Relaxed structures: I41/amd Sn(100) on R-3m Sb(01-15)

7 cells of Sn(100) on 4 of Sb(01-15), with [012] along [2-1-10]; the film is strained by +1.9% and −4.6% in the plane and +1.9% along its normal. The learned potential PET-MAD placed the film on the substrate, for up to three pairs of terminations. DFT then relaxed up to 6 Å on each side of the interface, with the rest of the substrate held and the rest of the film rigid, and the same atoms of each slab alone.

The interface (Sb48Sn56), relaxed in r2SCAN+rVV10:
104
Lattice="-8.6593 0 0 0 -14.6061 0 0 0 35.84" pbc="T T F"
Sb -8.657 -11.33 7.113
Sb -4.328 -11.33 7.113
Sb -6.492 -4.027 7.113
Sb -2.163 -4.027 7.113
Sb -6.493 -13.11 7.823
Sb -2.163 -13.11 7.823
Sb -8.658 -5.807 7.823
Sb -4.328 -5.807 7.823
Sb -6.499 -8.277 8.933
Sb -2.17 -8.277 8.933
Sb -4.334 -0.974 8.933
Sb -0.005 -0.974 8.933
Sb -4.333 -10.05 9.675
Sb -0.004 -10.05 9.675
Sb -6.498 -2.747 9.675
Sb -2.168 -2.747 9.675
Sb -6.501 -12.43 10.693
Sb -2.171 -12.43 10.693
Sb -4.336 -5.127 10.693
Sb -0.006 -5.127 10.693
Sb -4.335 -14.217 11.473
Sb -0.006 -14.217 11.473
Sb -6.5 -6.914 11.473
Sb -2.171 -6.914 11.473
Sb -4.341 -9.106 12.907
Sb -0.001 -9.102 12.907
Sb -6.486 -1.802 12.876
Sb -2.14 -1.815 12.875
Sb -6.506 -10.906 13.64
Sb -2.171 -10.898 13.635
Sb -8.639 -3.601 13.643
Sb -4.315 -3.593 13.617
Sb -8.653 -13.263 14.495
Sb -4.309 -13.29 14.485
Sb -6.476 -5.967 14.555
Sb -2.16 -5.946 14.591
Sb -8.651 -7.667 15.445
Sb -4.312 -7.688 15.45
Sb -6.494 -0.375 15.409
Sb -2.149 -0.388 15.403
Sb -2.198 -10.097 16.548
Sb -4.305 -2.691 16.481
Sb -8.546 -2.719 16.554
Sb -6.542 -10.156 16.677
Sb -4.33 -11.976 17.032
Sb -0.05 -12.014 17.121
Sb -6.426 -4.599 17.125
Sb -2.123 -4.496 17.196
Sn -4.633 -1.246 19.589
Sn -1.365 -0.095 19.71
Sn -7.044 -13.647 19.781
Sn -3.313 -9.537 19.794
Sn -0.2 -8.542 19.784
Sn -5.819 -7.373 19.823
Sn -2.667 -6.426 19.842
Sn -7.626 -2.266 19.797
Sn -3.858 -12.817 19.942
Sn -6.338 -10.478 19.882
Sn -8.295 -5.393 19.931
Sn -2.117 -3.095 19.983
Sn -0.899 -11.555 20.073
Sn -5.102 -4.335 20.05
Sn -6.953 -13.754 22.814
Sn -0.282 -8.456 22.816
Sn -5.691 -7.492 22.831
Sn -4.495 -1.224 22.76
Sn -1.531 -0.097 22.767
Sn -6.46 -10.545 22.913
Sn -3.227 -9.588 22.851
Sn -2.744 -6.384 22.882
Sn -8.196 -5.425 22.91
Sn -2.015 -3.325 22.938
Sn -7.713 -2.212 22.86
Sn -3.993 -12.616 22.958
Sn -0.735 -11.683 22.989
Sn -5.269 -4.261 22.977
Sn -7.143 -13.624 25.892
Sn -3.806 -12.749 25.896
Sn -0.958 -11.537 25.892
Sn -6.28 -10.662 25.896
Sn -3.432 -9.451 25.892
Sn -0.095 -8.575 25.896
Sn -5.906 -7.364 25.892
Sn -2.569 -6.489 25.896
Sn -8.38 -5.278 25.892
Sn -5.043 -4.402 25.896
Sn -2.195 -3.191 25.892
Sn -7.517 -2.316 25.896
Sn -4.669 -1.105 25.892
Sn -1.332 -0.229 25.896
Sn -6.934 -13.768 28.866
Sn -4.015 -12.602 28.869
Sn -0.749 -11.681 28.866
Sn -6.489 -10.516 28.869
Sn -3.223 -9.595 28.866
Sn -0.304 -8.429 28.869
Sn -5.697 -7.508 28.866
Sn -2.778 -6.342 28.869
Sn -8.172 -5.422 28.866
Sn -5.252 -4.256 28.869
Sn -1.986 -3.335 28.866
Sn -7.726 -2.169 28.869
Sn -4.46 -1.248 28.866
Sn -1.541 -0.083 28.869

The strained slab of I41/amd Sn(100) alone (Sn56), relaxed in r2SCAN+rVV10:
56
Lattice="-8.6593 0 0 0 -14.6061 0 0 0 22.4" pbc="T T F"
Sn -6.949 -13.752 6.703
Sn -3.95 -12.638 6.706
Sn -0.764 -11.665 6.702
Sn -6.424 -10.551 6.705
Sn -3.238 -9.579 6.704
Sn -0.239 -8.464 6.705
Sn -5.712 -7.492 6.701
Sn -2.713 -6.378 6.704
Sn -8.186 -5.406 6.703
Sn -5.188 -4.29 6.704
Sn -2.001 -3.319 6.703
Sn -7.662 -2.205 6.705
Sn -4.475 -1.232 6.704
Sn -1.476 -0.117 6.704
Sn -6.955 -13.737 9.674
Sn -3.941 -12.655 9.676
Sn -0.77 -11.65 9.672
Sn -6.415 -10.569 9.675
Sn -3.244 -9.564 9.674
Sn -0.23 -8.481 9.676
Sn -5.718 -7.477 9.672
Sn -2.704 -6.395 9.675
Sn -8.193 -5.391 9.673
Sn -5.178 -4.308 9.675
Sn -2.007 -3.305 9.673
Sn -7.653 -2.221 9.675
Sn -4.481 -1.218 9.674
Sn -1.467 -0.136 9.675
Sn -7.113 -13.634 12.685
Sn -3.776 -12.759 12.689
Sn -0.928 -11.547 12.685
Sn -6.25 -10.672 12.689
Sn -3.402 -9.461 12.685
Sn -0.065 -8.585 12.689
Sn -5.876 -7.374 12.685
Sn -2.539 -6.499 12.689
Sn -8.35 -5.288 12.685
Sn -5.013 -4.412 12.689
Sn -2.165 -3.201 12.685
Sn -7.487 -2.326 12.689
Sn -4.639 -1.115 12.685
Sn -1.302 -0.239 12.689
Sn -6.904 -13.778 15.659
Sn -3.985 -12.612 15.662
Sn -0.719 -11.691 15.659
Sn -6.459 -10.526 15.662
Sn -3.193 -9.605 15.659
Sn -0.274 -8.439 15.662
Sn -5.668 -7.518 15.659
Sn -2.748 -6.352 15.662
Sn -8.142 -5.432 15.659
Sn -5.222 -4.266 15.662
Sn -1.956 -3.345 15.659
Sn -7.696 -2.179 15.662
Sn -4.431 -1.258 15.659
Sn -1.511 -0.093 15.662
